Relaxed surfaces of Sb3Pb2ClO9 (R-3)

Miller indices refer to the conventional cell with roughly a = 5.3 Å, c = 59.2 Å. A slab's termination, or an adsorbate's site, needn't be the most stable one. Unless it was free, the lattice is the bulk crystal's, which may come from another functional.

A (0001) slab (2 Cl, 18 O, 4 Pb and 6 Sb atoms), relaxed in r2SCAN+rVV10:
30
Lattice="5.2545 0 0 -2.6273 4.5505 0 0 0 32.8258" pbc="T T F"
Cl 0 0 7.252
Pb 0 3.034 8.262
O 3.556 0.134 9.93
O 0.965 1.404 9.93
O 3.36 3.013 9.93
Sb 0 0 10.976
Sb 2.627 1.517 11.031
O 1.614 0.213 12.117
O 4.263 1.291 12.117
O 2.005 3.047 12.117
Pb 0 3.034 13.699
O 3.617 0.199 15.303
O 0.991 1.319 15.303
O 3.274 3.033 15.303
Sb 0 0 16.412
Sb 2.627 1.517 16.414
O 1.636 0.198 17.522
O 4.265 1.318 17.522
O 1.981 3.034 17.522
Pb 0 3.034 19.126
O 3.618 0.226 20.709
O 1.014 1.304 20.709
O 3.25 3.021 20.709
Sb 0 0 21.795
Sb 2.627 1.517 21.85
O 1.662 0.113 22.896
O 4.326 1.383 22.896
O 1.894 3.055 22.896
Pb 0 3.034 24.563
Cl 2.627 1.517 25.574

A (0001) slab (4 Cl, 36 O, 8 Pb and 12 Sb atoms), relaxed in r2SCAN+rVV10 with the first 32 atoms held:
60
Lattice="5.2545 0 0 -2.6273 4.5505 0 0 0 53.2424" pbc="T T F"
Sb 0 0 16.412
Sb 2.627 1.517 16.414
O 1.633 0.204 17.51
O 4.261 1.313 17.51
O 1.987 3.034 17.51
Pb 0 3.034 19.098
O 3.621 0.218 20.674
O 1.006 1.306 20.674
O 3.255 3.026 20.674
Sb 0 0 21.757
Sb 2.627 1.517 21.789
O 1.643 0.162 22.856
O 4.292 1.342 22.856
O 1.946 3.046 22.856
Pb 0 3.034 24.572
Cl 2.627 1.517 25.616
Cl 0 3.034 27.627
Pb 2.627 1.517 28.671
O 0.681 1.504 30.386
O -1.665 3.209 30.386
O 0.984 4.388 30.386
Sb 0 0 31.485
Sb 0 3.034 31.454
O -0.628 1.524 32.569
O 1.621 3.245 32.569
O -0.993 4.332 32.569
Pb 2.627 1.517 34.145
O 0.64 1.516 35.732
O -1.634 3.238 35.732
O 0.994 4.347 35.732
Sb 0 0 36.83
Sb 0 3.034 36.829
Cl 0 0 7.253
Pb 0 3.034 8.266
O 3.556 0.133 9.934
O 0.965 1.405 9.934
O 3.361 3.013 9.934
Sb 0 0 10.978
Sb 2.627 1.517 11.034
O 1.613 0.214 12.12
O 4.263 1.29 12.12
O 2.006 3.047 12.12
Pb 0 3.034 13.698
O 3.616 0.196 15.303
O 0.989 1.321 15.303
O 3.277 3.033 15.303
O -0.65 1.517 37.939
O 1.638 3.229 37.939
O -0.988 4.355 37.939
Pb 2.627 1.517 39.545
O 0.621 1.504 41.122
O -1.636 3.26 41.122
O 1.014 4.337 41.122
Sb 0 3.034 42.208
Sb 0 0 42.264
O -0.734 1.538 43.308
O 1.663 3.146 43.308
O -0.928 4.417 43.308
Pb 2.627 1.517 44.976
Cl 0 0 45.99
